Relaxed structures from a DFT study of interstitial O near the interface of amorphous HfO2 on amorphous InGaZnO4

They can include metastable forms and reference structures, such as a clean host or a free molecule. Learned potentials proposed many of the starting structures, and made any amorphous part.

A periodic cell (Ga40Hf80In40O321Zn40), relaxed in HSE06:
521
Lattice="11 11 0 -11 11 0 0 0 26.3517" pbc="T T T"
O -4.964 8.41 0.12
O 6.045 8.411 0.102
O -3.117 12.084 0.056
O 7.884 12.054 0.06
In -9.297 9.321 0.236
In 1.706 9.312 0.26
O 4.363 5.731 0.432
O 4.335 16.73 0.441
O -5.809 11.083 0.472
O 5.163 11.101 0.492
Ga 0.845 4.327 0.732
O -7.586 8.286 0.669
O 3.424 8.28 0.677
Ga 0.837 15.33 0.716
In -1.451 2.119 0.908
O -0.631 5.596 0.897
In -1.44 13.123 0.916
O -0.627 16.61 0.881
Zn -5.774 13.023 1.009
Zn 5.215 13.037 1.021
O 0.182 7.968 1.139
O 0.178 18.975 1.115
O -3.351 9.796 1.522
O 7.658 9.778 1.506
Zn -4.045 7.469 1.588
Zn 6.969 7.49 1.584
O -3.829 5.404 1.698
O -3.822 16.417 1.671
In -6.163 9.561 1.812
In 4.835 9.565 1.815
In -1.313 9.538 1.88
O -10.261 10.293 1.855
O 0.733 10.292 1.869
In -9.118 12.032 1.919
In 1.875 12.035 1.917
In -1.303 20.537 1.868
O 0.761 2.838 2.003
O 1.834 5.371 1.979
O 0.734 13.828 1.982
O 1.822 16.357 1.982
Zn -3.737 11.603 2.065
Zn 7.259 11.588 2.054
Ga -2.016 5.502 2.239
In 3.627 6.606 2.205
O -7.36 13.144 2.208
O 3.628 13.153 2.212
Ga -2.013 16.511 2.227
In 3.616 17.607 2.208
O -2.236 7.443 2.305
O -2.229 18.447 2.315
O -4.402 13.417 2.385
O 6.599 13.408 2.389
Ga 0.642 6.765 2.475
Ga 0.632 17.764 2.451
O -1.769 3.66 2.646
O -1.774 14.67 2.638
O -1.753 11.878 2.674
O 9.25 11.865 2.659
O -5.66 7.744 2.78
O 5.35 7.749 2.772
O -7.796 10.435 2.822
O 3.202 10.443 2.823
Zn 2.942 3.773 2.902
Zn 2.94 14.784 2.905
Zn -4.811 15.218 2.908
Zn 6.188 15.206 2.942
O 1.976 7.825 3.123
O 1.967 18.818 3.11
O -5.148 10.839 3.398
O 5.854 10.836 3.398
O 4.493 4.896 3.457
O 4.491 15.892 3.474
O -0.547 5.928 3.64
Ga -9.369 9.61 3.57
Ga 1.637 9.618 3.576
O -0.546 16.927 3.63
Zn -6.763 11.923 3.71
Zn 4.239 11.929 3.708
In 0.099 3.85 3.797
Zn 8.146 13.443 3.845
Zn -2.852 13.451 3.845
In 0.097 14.851 3.789
O -0.72 9.293 3.934
O -0.705 20.294 3.924
O -9.775 11.599 4.098
O 1.221 11.605 4.103
O -3.341 5.992 4.533
In -1.895 7.599 4.525
O -3.341 16.993 4.523
In -1.887 18.6 4.517
O 1.99 4.027 4.585
In -0.804 11.37 4.603
In 10.197 11.371 4.594
O 1.982 15.016 4.59
In -5.217 7.188 4.745
In 5.797 7.194 4.736
Ga -4.157 10.377 4.846
Ga 6.845 10.384 4.85
O 3.691 6.855 4.943
O 3.675 17.845 4.949
O -3.723 8.645 4.983
O 7.286 8.653 4.982
O -4.222 14.283 5.031
O 6.777 14.289 5.031
O -0.778 2.634 5.198
O -2.818 11.662 5.244
O 8.18 11.677 5.233
O -0.779 13.635 5.196
O -8.937 9.427 5.425
O 2.07 9.439 5.428
O -7.252 12.692 5.399
O 3.75 12.701 5.398
In 3.632 4.857 5.538
In 3.624 15.849 5.548
Ga -3.739 4.825 5.899
Ga -3.739 15.823 5.888
Ga -7.992 8.026 6.138
Ga 3.013 8.034 6.13
In -8.973 11.609 6.087
In 2.029 11.619 6.089
Zn -5.559 13.153 6.063
Zn 5.439 13.164 6.069
O -5.36 5.627 6.307
O -5.016 11.084 6.328
O 5.987 11.097 6.33
O -5.357 16.63 6.296
O -1.08 7.502 6.465
O -0.027 10.736 6.501
O -1.075 18.497 6.455
O -0.033 21.739 6.49
O -6.242 8.475 6.72
O 4.757 8.492 6.719
Zn 0.392 8.786 6.77
Zn 0.39 19.789 6.761
Ga -0.349 3.048 6.943
Ga -0.347 14.041 6.943
Ga -3.253 11.963 7.095
Ga 7.747 11.986 7.089
O 0.076 4.762 7.433
O -2.663 4.904 7.398
O 1.826 7.427 7.372
O 0.08 15.755 7.429
O -2.662 15.898 7.385
O 1.823 18.424 7.385
O 3.302 4.512 7.549
Ga -6.114 10.144 7.474
Ga 4.886 10.159 7.476
O 1.012 1.915 7.594
Ga -1.226 6.096 7.593
O 1.017 12.916 7.61
O 3.299 15.508 7.564
Ga -1.225 17.087 7.577
Zn -5.43 6.975 7.733
Zn 5.562 6.982 7.716
O -7.859 10.7 7.697
O 3.146 10.726 7.7
O -4.511 13.244 7.693
O 6.486 13.261 7.702
O -1.795 2.174 7.765
O -1.789 13.161 7.765
Zn 1.753 5.609 8.086
O -2.53 10.59 8.088
O 8.462 10.599 8.063
Zn 1.749 16.607 8.093
In -0.589 11.376 8.431
In 10.404 11.379 8.423
O -3.801 7.291 8.704
O 7.191 7.31 8.682
O 0.605 20.531 8.829
In -3.18 3.473 8.925
O 0.62 9.53 8.852
In -3.185 14.46 8.908
O -5.234 10.41 9.03
O 5.759 10.432 9.04
Zn 2.042 2.262 9.156
Ga 4.219 4.536 9.235
O 4.518 6.438 9.239
Zn 2.048 13.264 9.176
O -0.731 6.677 9.333
In -3.427 9.197 9.285
In 7.564 9.216 9.269
Ga -8.62 10.003 9.259
Ga 2.394 10.011 9.257
Ga 4.213 15.549 9.254
O 4.51 17.446 9.251
O -0.742 17.662 9.32
Zn -5.487 12.388 9.444
Zn 5.514 12.41 9.461
O -7.052 13.689 9.533
O 3.948 13.705 9.57
O -7.366 8.918 10.03
O 3.654 8.914 9.993
O -4.875 15.491 9.966
O 6.121 15.505 9.999
O 2.41 5.401 10.087
Ga -0.061 8.324 10.095
O 2.403 16.399 10.107
Ga -0.097 19.325 10.056
O -8.84 11.479 10.272
O 2.187 11.478 10.291
O -3.803 12.955 10.261
O 7.192 12.983 10.281
O -0.885 0.905 10.376
O -0.865 11.894 10.391
In 6.342 6.606 10.526
Ga 3.172 7.144 10.521
Ga 3.157 18.143 10.538
O -1.98 3.984 10.614
In -4.67 6.618 10.562
O -1.69 9.02 10.614
O -1.984 14.963 10.6
O -1.718 20.017 10.584
Ga -1.363 5.708 10.789
Ga -1.374 16.689 10.774
O 1.356 2.763 10.932
O 1.37 13.759 10.961
O 1.43 7.882 11.097
O -4.516 8.775 11.079
O 6.494 8.789 11.084
Ga -6.077 9.84 11.126
Ga 4.922 9.854 11.107
O 1.39 18.902 11.065
O -5.964 11.669 11.282
In -2.637 11.686 11.346
O 5.05 11.682 11.303
In 8.362 11.722 11.366
Ga 1.711 4.415 11.608
O -2.808 6.457 11.62
Zn -10.34 11.633 11.556
Zn 0.679 11.595 11.557
In -7.606 12.851 11.567
In 3.402 12.854 11.603
Ga 1.713 15.419 11.631
O -2.818 17.445 11.594
Zn -4.158 14.369 11.664
Zn 6.806 14.413 11.685
O 4.567 6.751 11.834
O 0.024 5.24 11.904
O -6.465 6.747 11.852
O 0.002 16.218 11.9
O 3.494 3.924 12.115
O 3.481 14.933 12.186
In -1.102 3.295 12.489
In -1.091 14.248 12.471
In -2.426 19.463 12.519
In -2.353 8.454 12.556
O 0.39 9.938 12.595
O 0.294 20.97 12.562
Ga 4.474 5.237 12.827
O 4.237 9.431 12.779
O -6.71 9.454 12.832
O -2.993 13.186 12.85
O 7.953 13.228 12.875
Ga 4.465 16.257 12.886
Ga 1.151 8.313 13.018
O -2.951 10.505 12.963
O 8.11 10.537 12.991
Ga 1.053 19.351 12.953
O -4.781 15.546 13.091
O 6.198 15.584 13.143
O -0.245 1.579 13.172
O -0.182 12.551 13.178
O -8.38 12.038 13.304
O -0.615 18.507 13.348
O -0.546 7.503 13.378
O 2.694 12.037 13.374
O 2.005 17.733 13.45
O 2.091 6.709 13.535
Zn 5.533 8.287 13.494
O 1.163 3.922 13.583
Zn -5.398 8.359 13.574
O 1.135 14.925 13.602
Zn -3.215 5.832 13.721
Zn -3.237 16.805 13.711
O 7.231 7.629 13.816
O -3.715 7.674 13.852
Zn 10.262 10.742 13.936
O -1.588 4.657 13.999
Zn -0.626 10.707 13.967
O -1.628 15.623 13.985
Hf 0.232 16.761 14.12
Hf 0.3 5.749 14.155
Zn 3.321 10.301 14.214
Zn -7.686 10.384 14.183
Hf 1.412 2.121 14.471
Hf 1.436 13.126 14.468
O 4.284 5.468 14.639
Hf -3.564 11.926 14.556
Hf 7.446 12.056 14.594
O 4.27 16.572 14.71
O 1.873 19.9 14.74
O 1.918 8.839 14.843
O -5.337 13.17 14.816
O 5.668 13.334 15.029
O 4.724 8.396 15.323
O -1.991 10.851 15.327
Hf -5.323 15.14 15.271
Hf 3.001 18.187 15.264
Hf 3.148 7.073 15.423
O -6.271 8.261 15.367
O 8.959 10.94 15.372
Hf 5.689 15.299 15.389
O -10.348 11.339 15.515
O 0.705 11.319 15.541
O -3.642 5.252 15.691
O -4.85 10.837 15.738
O 6.127 10.942 15.699
O -2.586 13.321 15.684
O 8.431 13.409 15.716
O -3.697 16.151 15.768
O 1.649 16.713 15.808
O 0.057 2.823 15.922
O 1.691 5.652 15.886
O -0.755 6.034 15.919
O -8.199 13.612 15.856
O 2.861 13.674 15.854
O 0.045 13.775 15.904
O -0.801 17.004 15.902
O -7.621 10.833 16.08
O 3.437 10.808 16.113
Hf -1.793 4.305 16.193
Hf -1.736 15.204 16.152
Hf -6.409 12.39 16.491
Hf 4.528 12.382 16.511
Hf -1.009 1.185 16.577
Hf -1.015 12.121 16.551
Hf 1.308 9.71 16.733
Hf -9.675 9.765 16.702
Hf -5.15 9.082 16.831
Hf 5.853 9.233 16.754
O 7.477 8.136 16.869
O 4.824 6.386 16.985
O -3.492 8.049 16.963
O -5.868 14.572 17.024
O 2.403 18.874 17.134
O -0.19 19.275 17.101
O 2.419 7.862 17.236
O -0.182 8.258 17.162
O 5.378 15.23 17.319
Hf 0.604 17.43 17.431
Hf 1.757 3.343 17.503
Hf 0.607 6.401 17.466
Hf 1.785 14.375 17.501
O -0.074 15.336 17.623
O -0.128 4.345 17.671
O -0.531 10.594 17.814
O 10.461 10.612 17.803
O -5.913 7.386 17.908
O 5.044 7.491 17.889
O -2.586 15.6 17.912
Hf -4.085 17.053 17.869
O -2.689 4.626 17.961
O -5.179 12.331 18.082
O 5.818 12.441 18.06
Hf -1.964 19.786 18.087
Hf -4.257 6.117 18.156
Hf -1.96 8.742 18.157
O -1.718 1.968 18.304
O -1.659 12.97 18.27
O -7.609 13.228 18.323
O 3.468 13.307 18.276
O -8.755 10.246 18.36
O 2.246 10.28 18.372
O 7.927 10.41 18.54
O 2.068 5.148 18.61
O -5.888 9.844 18.613
O 5.129 9.839 18.595
O -3.05 10.386 18.565
O 2.119 16.163 18.553
O 0.954 1.976 18.657
O 1.034 13.017 18.689
Hf -7.464 8.481 19.02
Hf 3.437 8.55 19.087
Hf -5.784 14.135 19.102
O -2.836 18.166 19.079
O -2.9 7.186 19.231
Hf 5.219 14.215 19.174
O -5.04 16.049 19.205
Hf -1.198 3.746 19.299
O -0.443 6.156 19.337
Hf -1.134 14.75 19.284
O -0.406 17.104 19.301
Hf -1.354 11.402 19.635
Hf 9.661 11.404 19.636
O -5.176 5.272 19.69
Hf -8.476 11.83 19.681
Hf 2.543 11.868 19.692
O 1.645 18.76 19.683
O 1.599 7.803 19.758
Hf -4.709 11.213 19.792
Hf 6.292 11.233 19.768
O -1.036 19.976 19.936
O -1.052 9.005 19.989
O -4.168 13.433 20.178
O 6.824 13.497 20.197
Hf 1.319 5.782 20.401
O -6.466 12.258 20.407
O 4.538 12.271 20.385
Hf 1.365 16.764 20.372
O -2.389 4.746 20.54
O -2.361 15.746 20.498
O -8.028 9.905 20.625
O 2.982 9.942 20.646
O -10.488 11.166 20.616
O 0.496 11.182 20.626
O 0.368 4.045 20.745
O 4.196 7.534 20.665
O -6.761 7.575 20.674
O -1.301 13.182 20.726
O 0.423 15.021 20.729
O -1.308 2.172 20.756
O 4.156 14.824 20.805
O -6.727 14.879 20.798
Hf -1.774 17.667 20.844
Hf -1.782 6.644 20.932
O -2.897 11.136 20.939
O 8.09 11.145 20.911
Hf 0.777 20.113 21.024
Hf 0.716 9.145 21.102
O -8.743 13.043 21.368
O 2.256 12.991 21.405
O -5.024 9.899 21.496
O 5.962 9.912 21.469
Hf 4.645 16.713 21.6
Hf 4.535 5.73 21.727
Hf -3.521 14.561 21.693
O 0.123 18.014 21.724
Hf -3.495 3.55 21.763
O 0.096 7.032 21.789
O -3.097 18.818 21.823
Hf 0.365 2.235 21.872
O -3.092 7.81 21.897
Hf 0.356 13.217 21.868
O 2.449 5.905 22.046
O 2.52 16.92 21.991
O -4.542 16.27 22.152
O -4.52 5.214 22.29
Hf -6.846 9.216 22.263
Hf 4.151 9.244 22.286
Hf -6.892 13.328 22.305
Hf 4.105 13.332 22.336
Hf -3.116 9.759 22.411
Hf 7.893 9.759 22.38
O 2.052 8.688 22.626
O -0.926 9.545 22.599
O 2.047 19.674 22.6
O -0.94 20.547 22.56
O -6.989 11.226 22.845
O -2.108 16.608 22.827
O -2.099 5.591 22.878
O 4.018 11.228 22.868
O 6.137 13.427 22.905
O -4.87 13.468 22.896
O -5.934 7.383 23.108
O 5.03 7.394 23.115
O 4.091 4.295 23.24
O -2.312 13.884 23.189
O 4.121 15.282 23.223
O -2.305 2.865 23.253
Hf 1.504 17.95 23.44
O 0.594 0.811 23.45
O 0.374 3.379 23.538
Hf 1.474 6.981 23.494
O 0.581 11.808 23.465
O 0.374 14.376 23.523
Hf -3.774 17.719 23.525
Hf -3.786 6.719 23.584
O -2.5 11.112 24.022
O 8.493 11.093 24.013
O 7.235 8.745 24.091
O -3.765 8.763 24.135
O -7.765 13.11 24.295
O 3.233 13.112 24.314
Hf -1.342 15.41 24.3
Hf -1.334 4.397 24.351
Hf -0.621 10.414 24.402
Hf 10.388 10.403 24.361
O -7.057 9.272 24.506
O 3.945 9.277 24.524
Hf -3.684 12.992 24.544
O 0.048 6.015 24.618
O -4.894 11.324 24.574
O 6.105 11.303 24.595
Hf 7.302 12.978 24.579
O 0.058 17.013 24.569
O 2.918 6.36 24.72
O 2.924 17.349 24.701
O -5.146 5.838 24.904
O 0.592 8.62 24.918
Hf -6.89 11.246 24.868
Hf 4.107 11.246 24.899
O -5.132 16.841 24.857
O 0.601 19.623 24.89
Hf 1.182 2.052 25.003
Hf 1.174 13.066 25.001
Hf 3.964 4.354 25.209
Hf 3.968 15.361 25.185
O -2.528 17.368 25.224
O -2.546 6.362 25.276
Hf -6.451 7.426 25.326
Hf 4.562 7.425 25.322
O -2.819 14.633 25.516
O -2.802 3.607 25.582
Hf -3.746 10.035 25.796
Hf 7.279 10.01 25.772
O -5.482 14.091 25.764
O 5.525 14.082 25.759
Hf -0.864 18.265 25.847
O -0.215 0.784 25.914
O -0.29 3.319 25.949
Hf -0.883 7.266 25.89
O -1.714 9.25 25.908
O -0.211 11.797 25.935
O -0.311 14.334 25.929
O -1.709 20.235 25.873
O 2.225 3.684 26.016
O 2.215 14.698 25.998
O -8.63 11.377 26.123
O 2.36 11.369 26.134
Zn -4.182 15.821 26.224
Zn -4.187 4.802 26.252
